Relaxed point defects in GeSi7 (R-3m)

Each is one defect in a periodic cell, named by the atoms that it adds and removes. Nearby atoms may have rearranged, and its site needn't be the most stable one. Unless it was free, the lattice is the bulk crystal's, which may come from another functional.

One interstitial Ge atom (Ge9Si56, charge -2), loosely relaxed in r2SCAN+rVV10:
65
Lattice="0 8.9153 6.3026 7.7208 -4.4576 6.3026 7.7208 4.4576 -6.3026" pbc="T T T"
Ge 7.767 4.669 -5.213
Ge 6.564 3.147 -3.864
Si 3.861 2.243 -1.971
Si 11.575 2.258 -1.971
Si 5.85 5.54 -2.044
Si 9.618 5.583 -1.994
Si 7.709 8.93 -1.982
Si 7.722 2.268 -1.891
Si 9.649 3.382 -1.184
Si 7.704 6.704 -1.197
Si 5.765 3.356 -1.123
Si 5.692 9.964 1.115
Si 9.704 10.043 1.131
Si 3.884 0.039 1.166
Ge 7.74 -0.01 1.235
Si 11.619 0.051 1.155
Si 1.922 3.365 1.17
Si 5.751 3.35 1.238
Si 9.639 3.354 1.177
Si 13.476 3.457 1.152
Ge 3.853 6.643 1.205
Si 7.726 6.693 1.158
Ge 11.568 6.692 1.203
Si 13.488 1.29 1.903
Si 9.646 7.83 1.939
Si 9.682 1.137 1.971
Si 1.981 1.179 1.971
Si 5.783 1.151 1.973
Si 3.815 4.435 1.999
Si 7.686 4.469 1.967
Si 11.541 4.465 1.986
Si 5.794 7.786 1.97
Si 7.744 9.806 2.311
Si 7.718 -2.169 4.297
Si 5.825 1.12 4.3
Si 9.648 1.128 4.31
Si 3.837 4.504 4.333
Si 7.711 4.483 4.325
Si 11.578 4.488 4.317
Si 1.972 7.806 4.281
Si 5.764 7.792 4.31
Si 9.706 7.778 4.295
Si 13.478 7.816 4.299
Si 5.781 -1.078 5.108
Si 9.646 -1.086 5.107
Ge 3.859 2.244 5.084
Ge 11.616 2.221 5.089
Si 7.727 2.256 5.103
Si 1.902 5.612 5.099
Si 5.766 5.594 5.118
Si 9.64 5.581 5.123
Si 13.495 5.602 5.073
Si 3.859 8.938 5.11
Ge 7.734 8.886 5.11
Si 11.572 8.946 5.109
Si 7.729 2.268 7.468
Si 5.762 5.595 7.479
Si 9.617 5.581 7.471
Si 9.636 3.379 8.244
Si 7.708 0.047 8.26
Si 5.797 3.376 8.261
Si 3.84 6.748 8.275
Si 7.692 6.667 8.279
Si 11.559 6.725 8.262
Ge 7.727 4.492 11.319

One interstitial Ge atom (Ge9Si56, charge -1, atomic moments summing to 0.3 μB), loosely relaxed in r2SCAN+rVV10:
65
Lattice="0 8.9153 6.3026 7.7208 -4.4576 6.3026 7.7208 4.4576 -6.3026" pbc="T T T"
Ge 7.759 4.653 -5.188
Ge 6.51 3.096 -3.873
Si 3.851 2.242 -1.975
Si 11.575 2.254 -1.979
Si 5.832 5.572 -2.034
Si 9.626 5.592 -1.994
Si 7.712 8.933 -1.99
Si 7.727 2.24 -1.86
Si 5.764 3.369 -1.158
Si 9.656 3.385 -1.191
Si 7.707 6.707 -1.199
Si 13.482 3.458 1.147
Si 5.666 9.968 1.096
Si 9.694 10.031 1.136
Si 3.876 0.034 1.168
Si 11.606 0.051 1.16
Si 1.924 3.375 1.168
Si 5.763 3.365 1.215
Si 9.641 3.357 1.17
Ge 3.878 6.668 1.205
Si 7.742 6.684 1.155
Ge 11.592 6.687 1.199
Ge 7.737 -0.006 1.25
Si 13.486 1.288 1.91
Si 9.67 7.812 1.935
Si 9.68 1.144 1.975
Si 1.981 1.184 1.969
Si 5.777 1.157 1.967
Si 3.826 4.445 1.993
Si 7.697 4.467 1.961
Si 11.545 4.462 1.978
Si 5.837 7.804 1.978
Si 7.736 9.806 2.352
Si 7.711 -2.181 4.308
Si 5.822 1.125 4.298
Si 9.645 1.13 4.314
Si 3.838 4.5 4.331
Si 7.707 4.485 4.318
Si 11.571 4.489 4.312
Si 1.967 7.805 4.283
Si 5.766 7.798 4.319
Si 9.705 7.78 4.293
Si 13.485 7.824 4.299
Si 5.779 -1.077 5.099
Si 9.639 -1.087 5.107
Ge 3.866 2.245 5.085
Ge 11.603 2.233 5.093
Si 7.725 2.259 5.102
Si 1.903 5.609 5.098
Si 5.764 5.593 5.117
Si 9.637 5.581 5.117
Si 13.494 5.605 5.057
Si 3.854 8.935 5.112
Ge 7.741 8.864 5.132
Si 11.573 8.943 5.11
Si 7.736 2.266 7.468
Si 5.759 5.594 7.476
Si 9.61 5.585 7.465
Si 9.644 3.38 8.246
Si 7.712 0.047 8.254
Si 5.811 3.378 8.261
Si 3.838 6.738 8.27
Si 7.686 6.665 8.286
Si 11.541 6.728 8.262
Ge 7.731 4.483 11.34

One interstitial Si atom (Ge8Si57, charge -2), loosely relaxed in r2SCAN+rVV10:
65
Lattice="0 8.9153 6.3026 7.7208 -4.4576 6.3026 7.7208 4.4576 -6.3026" pbc="T T T"
Ge 7.705 4.469 -5.062
Si 3.831 2.209 -2.018
Si 7.719 2.248 -1.959
Si 11.595 2.217 -1.988
Si 5.811 5.539 -1.956
Si 9.638 5.544 -1.962
Si 7.733 8.9 -1.982
Si 5.74 3.313 -1.213
Si 9.698 3.306 -1.196
Si 7.716 6.668 -1.15
Si 7.759 4.36 0.603
Si 5.735 3.296 1.148
Si 3.859 0.015 1.203
Ge 7.705 0.005 1.234
Si 11.557 0.02 1.208
Si 1.926 3.35 1.2
Si 9.725 3.299 1.165
Si 13.495 3.352 1.21
Ge 3.853 6.704 1.225
Ge 11.562 6.703 1.241
Si 7.702 6.762 1.229
Si 9.64 10.026 1.196
Si 5.757 10.078 1.177
Si 1.939 1.147 1.998
Si 5.759 1.122 2.032
Si 9.644 1.133 2.026
Si 13.461 1.142 2.014
Si 3.886 4.455 2.021
Si 11.566 4.458 2.03
Si 9.615 7.827 2.039
Si 5.784 7.864 1.998
Si 7.692 11.124 1.995
Si 6.652 5.168 2.677
Si 5.778 7.748 4.347
Si 7.727 -2.204 4.365
Si 5.809 1.101 4.369
Si 9.626 1.087 4.363
Si 3.897 4.484 4.375
Si 11.594 4.484 4.365
Si 1.964 7.773 4.356
Si 9.66 7.777 4.371
Si 13.49 7.775 4.356
Si 7.744 4.442 4.523
Si 5.781 -1.118 5.148
Ge 3.848 2.234 5.123
Ge 11.577 2.224 5.113
Si 1.925 5.555 5.131
Si 13.527 5.569 5.142
Si 3.866 8.921 5.13
Ge 7.699 8.915 5.117
Si 11.573 8.917 5.147
Si 9.651 -1.127 5.155
Si 7.717 2.21 5.191
Si 9.66 5.57 5.176
Si 5.795 5.567 5.255
Si 7.712 2.214 7.534
Si 9.644 5.571 7.513
Si 5.773 5.581 7.574
Si 7.709 0 8.289
Si 5.799 3.361 8.323
Si 9.614 3.358 8.319
Si 3.837 6.705 8.281
Si 7.711 6.67 8.329
Si 11.539 6.707 8.266
Ge 7.725 4.449 11.426

One interstitial Si atom (Ge8Si57, charge -4), loosely relaxed in r2SCAN+rVV10:
65
Lattice="0 8.9153 6.3026 7.7208 -4.4576 6.3026 7.7208 4.4576 -6.3026" pbc="T T T"
Ge 7.73 4.434 -5.109
Si 11.618 2.398 -2.059
Si 7.76 2.249 -1.979
Si 5.838 5.529 -2.007
Si 9.614 5.574 -1.989
Si 7.605 8.98 -1.923
Si 3.887 2.211 -1.811
Si 5.812 3.336 -1.165
Si 9.653 3.376 -1.198
Si 7.702 6.726 -1.192
Si 11.565 -0.07 1.139
Si 3.896 -0.014 1.17
Ge 7.727 -0.006 1.204
Si 1.935 3.339 1.2
Si 5.818 3.316 1.171
Si 9.693 3.304 1.152
Si 13.54 3.309 1.16
Ge 3.884 6.686 1.194
Si 7.77 6.65 1.176
Ge 11.604 6.672 1.209
Si 9.705 10.002 1.176
Si 5.839 9.999 1.269
Si 7.729 4.41 1.931
Si 1.961 1.109 1.97
Si 5.774 1.121 1.975
Si 9.688 1.092 1.961
Si 13.475 1.091 1.952
Si 3.879 4.431 1.97
Si 11.597 4.411 1.955
Si 5.851 7.767 1.993
Si 9.654 7.798 2.01
Si 7.778 11.106 1.993
Si 7.589 4.337 4.242
Si 7.759 -2.2 4.305
Si 5.835 1.087 4.298
Si 9.644 1.066 4.305
Si 3.839 4.487 4.314
Si 11.502 4.459 4.296
Si 1.99 7.778 4.295
Si 5.792 7.754 4.324
Si 13.47 7.866 4.296
Si 9.715 7.761 4.378
Si 9.444 5.447 5.027
Si 11.585 9.151 5.028
Si 5.819 -1.091 5.1
Ge 3.866 2.224 5.082
Si 7.712 2.19 5.099
Ge 11.587 2.201 5.074
Si 1.885 5.566 5.111
Si 5.763 5.552 5.105
Si 3.876 8.897 5.137
Ge 7.742 8.902 5.094
Si 9.651 -1.114 5.154
Si 13.298 5.693 5.213
Si 11.197 6.902 6.078
Si 9.7 5.614 7.442
Si 7.763 2.217 7.461
Si 5.844 5.552 7.454
Si 3.904 6.7 8.235
Si 7.711 0.003 8.312
Si 5.839 3.35 8.257
Si 9.652 3.381 8.256
Si 7.756 6.662 8.264
Si 11.656 6.64 8.51
Ge 7.746 4.465 11.375

One interstitial Si atom (Ge8Si57, charge +1, atomic moments summing to 0.3 μB), loosely relaxed in r2SCAN+rVV10:
65
Lattice="0 8.9153 6.3026 7.7208 -4.4576 6.3026 7.7208 4.4576 -6.3026" pbc="T T T"
Ge 7.725 4.45 -5.093
Si 3.862 2.225 -1.97
Si 7.735 2.239 -1.975
Si 11.597 2.216 -1.966
Si 5.839 5.542 -1.981
Si 9.646 5.549 -1.976
Si 7.723 8.912 -1.971
Si 5.794 3.329 -1.197
Si 9.664 3.332 -1.191
Si 7.734 6.687 -1.198
Si 1.866 3.273 1.148
Si 3.869 -0.031 1.189
Ge 7.732 -0.01 1.225
Si 11.591 -0.01 1.184
Si 5.801 3.292 1.167
Si 9.714 3.304 1.168
Si 13.521 3.333 1.184
Ge 3.831 6.7 1.175
Si 7.768 6.697 1.166
Ge 11.593 6.677 1.225
Si 9.679 10.032 1.189
Si 5.816 10.115 1.15
Si 7.783 4.419 1.95
Si 1.954 1.093 1.984
Si 5.762 1.092 1.995
Si 9.684 1.105 1.989
Si 13.493 1.121 1.981
Si 3.788 4.35 1.957
Si 11.603 4.429 1.99
Si 9.654 7.832 1.995
Si 5.845 7.91 1.957
Si 7.749 11.128 1.986
Si 5.718 5.608 2.742
Si 7.726 -2.217 4.334
Si 5.825 1.084 4.334
Si 9.636 1.098 4.324
Si 3.842 4.46 4.346
Si 11.585 4.472 4.326
Si 1.962 7.78 4.339
Si 5.776 7.81 4.346
Si 9.692 7.782 4.333
Si 13.5 7.784 4.335
Si 7.74 4.444 4.364
Si 5.798 -1.126 5.129
Si 9.643 -1.12 5.108
Ge 3.874 2.205 5.116
Si 7.725 2.213 5.135
Ge 11.6 2.213 5.057
Si 1.921 5.575 5.135
Si 9.665 5.573 5.135
Si 13.51 5.576 5.109
Si 3.851 8.917 5.135
Ge 7.746 8.91 5.116
Si 11.593 8.911 5.129
Si 5.78 5.575 5.227
Si 7.729 2.213 7.49
Si 9.666 5.568 7.49
Si 5.832 5.546 7.598
Si 7.715 -0.006 8.28
Si 5.825 3.33 8.313
Si 9.61 3.364 8.307
Si 3.874 6.675 8.288
Si 7.747 6.659 8.313
Si 11.58 6.689 8.281
Ge 7.729 4.449 11.403

One interstitial Si atom (Ge8Si57, charge -1, atomic moments summing to 0.3 μB), loosely relaxed in r2SCAN+rVV10:
65
Lattice="0 8.9153 6.3026 7.7208 -4.4576 6.3026 7.7208 4.4576 -6.3026" pbc="T T T"
Ge 7.705 4.466 -5.062
Si 3.851 2.213 -1.997
Si 7.738 2.244 -1.965
Si 11.612 2.207 -1.981
Si 5.817 5.548 -1.957
Si 9.645 5.538 -1.967
Si 7.731 8.91 -1.983
Si 5.78 3.324 -1.199
Si 9.718 3.298 -1.202
Si 7.729 6.672 -1.176
Si 7.753 4.409 0.593
Si 3.852 0.007 1.206
Ge 7.703 0.002 1.233
Si 11.56 0.017 1.208
Si 5.703 3.292 1.16
Si 9.715 3.304 1.16
Si 1.913 3.351 1.203
Si 13.489 3.351 1.209
Ge 3.837 6.701 1.219
Ge 11.568 6.698 1.235
Si 7.709 6.786 1.188
Si 9.638 10.03 1.204
Si 5.766 10.055 1.195
Si 1.937 1.145 1.994
Si 5.757 1.115 2.034
Si 9.642 1.128 2.02
Si 13.464 1.141 2.008
Si 3.859 4.46 2.027
Si 11.564 4.456 2.022
Si 5.776 7.827 2.019
Si 9.629 7.827 2.036
Si 7.695 11.122 1.994
Si 6.584 5.149 2.642
Si 7.735 -2.206 4.366
Si 5.811 1.098 4.372
Si 9.626 1.09 4.358
Si 3.888 4.487 4.378
Si 11.587 4.482 4.359
Si 1.965 7.776 4.363
Si 5.773 7.756 4.369
Si 9.672 7.784 4.372
Si 13.495 7.77 4.363
Si 7.731 4.45 4.509
Ge 3.849 2.233 5.119
Ge 11.577 2.224 5.108
Si 1.923 5.557 5.139
Si 13.522 5.563 5.149
Si 3.865 8.923 5.139
Ge 7.706 8.914 5.117
Si 5.794 -1.121 5.15
Si 9.659 -1.123 5.154
Si 7.719 2.214 5.176
Si 9.66 5.573 5.173
Si 11.585 8.91 5.15
Si 5.791 5.569 5.266
Si 7.709 2.225 7.522
Si 9.642 5.576 7.516
Si 5.777 5.579 7.587
Si 7.698 0.008 8.284
Si 5.799 3.355 8.329
Si 9.607 3.364 8.321
Si 3.839 6.696 8.289
Si 7.714 6.671 8.332
Si 11.549 6.703 8.274
Ge 7.726 4.448 11.427

One interstitial Si atom (Ge8Si57, charge -3, atomic moments summing to 0.2 μB), loosely relaxed in r2SCAN+rVV10:
65
Lattice="0 8.9153 6.3026 7.7208 -4.4576 6.3026 7.7208 4.4576 -6.3026" pbc="T T T"
Ge 7.725 4.436 -5.109
Si 7.763 2.247 -1.982
Si 11.618 2.386 -2.031
Si 5.849 5.53 -2
Si 9.621 5.573 -1.986
Si 7.628 8.968 -1.922
Si 3.895 2.208 -1.828
Si 5.824 3.331 -1.166
Si 9.652 3.375 -1.19
Si 7.712 6.719 -1.185
Si 11.551 -0.044 1.139
Si 3.881 -0.006 1.171
Ge 7.716 -0.001 1.201
Si 1.933 3.339 1.201
Si 5.806 3.325 1.17
Si 9.683 3.316 1.165
Si 13.539 3.319 1.163
Ge 3.88 6.688 1.194
Si 7.762 6.655 1.18
Ge 11.602 6.671 1.207
Si 9.696 10.006 1.18
Si 5.837 9.999 1.259
Si 7.721 4.422 1.944
Si 1.953 1.111 1.973
Si 5.765 1.127 1.969
Si 9.671 1.102 1.963
Si 13.477 1.102 1.956
Si 3.873 4.435 1.972
Si 11.599 4.413 1.953
Si 5.846 7.768 1.991
Si 9.65 7.799 1.999
Si 7.773 11.108 1.99
Si 7.759 -2.204 4.304
Si 5.843 1.082 4.301
Si 9.644 1.068 4.305
Si 7.602 4.347 4.272
Si 11.526 4.446 4.293
Si 3.843 4.481 4.315
Si 1.993 7.769 4.301
Si 5.792 7.753 4.322
Si 13.487 7.853 4.294
Si 9.706 7.765 4.367
Si 9.484 5.434 5.02
Si 11.609 9.126 5.023
Si 5.826 -1.096 5.105
Si 9.656 -1.118 5.146
Ge 3.875 2.22 5.081
Si 7.72 2.189 5.106
Ge 11.594 2.195 5.073
Si 1.897 5.561 5.117
Si 5.761 5.554 5.114
Si 3.883 8.891 5.137
Ge 7.738 8.902 5.089
Si 13.333 5.673 5.197
Si 11.171 6.918 6.05
Si 9.674 5.614 7.443
Si 7.754 2.216 7.467
Si 5.828 5.555 7.468
Si 3.889 6.702 8.247
Si 7.712 0.004 8.31
Si 5.834 3.348 8.256
Si 9.644 3.375 8.258
Si 7.742 6.67 8.265
Si 11.639 6.652 8.458
Ge 7.752 4.46 11.375

One interstitial Si atom (Ge16Si113, charge +2), relaxed in r2SCAN+rVV10:
129
Lattice="-7.7208 4.4576 12.6053 -7.7208 -4.4576 -12.6053 0 -8.9153 12.6053" pbc="T T T"
Ge -7.715 -4.462 -11.399
Si -7.715 -6.667 -8.287
Si -9.625 -3.359 -8.296
Si -5.805 -3.359 -8.287
Si -5.72 -5.615 -5.159
Ge -11.636 -2.199 -5.151
Ge -7.71 -8.924 -5.106
Si -9.646 -5.615 -5.15
Si -7.681 -2.213 -5.15
Ge -3.848 -2.236 -5.106
Si -7.655 -4.497 -4.356
Si -9.685 -3.327 -3.538
Si -7.719 -11.117 -1.979
Si -9.626 -7.824 -1.975
Si -5.804 -7.821 -1.978
Si -3.851 -4.437 -1.978
Si -13.5 -1.121 -1.972
Si -5.759 -1.125 -1.975
Si -1.952 -1.131 -1.979
Si -11.614 -4.451 -1.949
Si -7.678 -4.483 -1.943
Si -9.674 -1.091 -1.95
Si -7.716 -6.717 -1.168
Si -5.762 -3.333 -1.168
Si -9.64 -3.35 -1.086
Si -9.647 -10.034 1.181
Si -5.79 -10.028 1.182
Ge -11.581 -6.689 1.219
Si -7.713 -6.69 1.192
Ge -3.854 -6.692 1.209
Si -13.514 -3.349 1.191
Si -5.785 -3.35 1.192
Si -1.932 -3.346 1.182
Si -11.578 0.003 1.19
Ge -7.72 -0.001 1.219
Si -3.856 -0.003 1.181
Si -9.661 -3.338 1.289
Si -7.718 -8.922 1.969
Si -9.624 -5.579 1.987
Si -5.802 -5.567 1.98
Si -7.703 -2.251 1.988
Si -11.599 -2.22 1.986
Si -3.854 -2.229 1.969
Si -11.586 -8.873 4.315
Si -7.714 -8.91 4.327
Si -3.859 -8.884 4.32
Si -13.497 -5.585 4.32
Si -9.678 -5.577 4.326
Si -5.772 -5.583 4.323
Si -1.956 -5.589 4.32
Si -11.578 -2.232 4.335
Si -7.731 -2.204 4.326
Si -3.862 -2.238 4.327
Si -9.633 1.107 4.32
Si -5.83 1.096 4.315
Si -7.716 -11.146 5.092
Si -9.645 -7.799 5.094
Si -5.786 -7.8 5.117
Si -11.589 -4.46 5.117
Ge -7.721 -4.458 5.091
Si -3.859 -4.462 5.117
Si -13.503 -1.12 5.101
Si -9.654 -1.108 5.117
Si -5.791 -1.121 5.094
Si -1.927 -1.118 5.093
Si -9.663 -7.702 7.445
Si -5.883 -1.156 7.444
Si -13.516 -7.791 7.476
Si -5.787 -7.797 7.476
Si -1.934 -7.799 7.478
Si -11.578 -4.451 7.477
Ge -7.725 -4.457 7.505
Si -3.862 -4.464 7.476
Si -9.655 -1.122 7.477
Si -7.732 2.227 7.476
Si -9.624 -9.923 8.243
Si -3.941 -0.078 8.243
Si -5.78 -10.01 8.29
Si -11.602 -6.67 8.279
Si -7.701 -6.707 8.288
Si -3.855 -6.69 8.278
Si -5.764 -3.351 8.288
Si -1.943 -3.364 8.291
Si -13.484 -3.348 8.286
Si -9.67 -3.334 8.286
Si -11.565 -0.023 8.286
Si -7.747 0.008 8.279
Si -11.578 -6.679 10.634
Si -3.857 -6.689 10.634
Si -7.724 -6.65 10.626
Si -9.633 -3.355 10.628
Si -5.825 -3.361 10.627
Si -7.726 -0.008 10.634
Si -11.604 -8.903 11.435
Ge -7.692 -8.905 11.408
Si -3.851 -8.915 11.426
Si -13.509 -5.579 11.427
Si -9.651 -5.57 11.426
Si -5.78 -5.579 11.426
Si -1.927 -5.581 11.426
Ge -3.856 -2.261 11.408
Ge -11.58 -2.23 11.4
Si -7.723 -2.231 11.426
Si -9.645 1.115 11.427
Si -5.813 1.128 11.436
Si -9.65 -5.571 13.786
Si -5.797 -5.57 13.786
Si -7.722 -2.232 13.786
Si -13.488 -7.787 14.58
Si -9.668 -7.787 14.583
Si -5.759 -7.787 14.576
Si -1.943 -7.795 14.574
Si -11.578 -4.488 14.583
Si -7.721 -4.458 14.575
Si -3.858 -4.495 14.576
Si -9.624 -1.104 14.583
Si -5.812 -1.109 14.583
Si -7.723 2.2 14.58
Si -7.723 -4.457 16.932
Ge -3.86 -6.687 17.641
Ge -11.581 -6.681 17.692
Si -7.724 -6.683 17.722
Si -9.647 -3.346 17.723
Si -5.796 -3.344 17.723
Ge -7.726 -0.004 17.693
Si -9.628 -5.553 20.89
Si -5.845 -5.541 20.902
Si -7.727 -2.26 20.89
Ge -7.728 -4.454 24.004
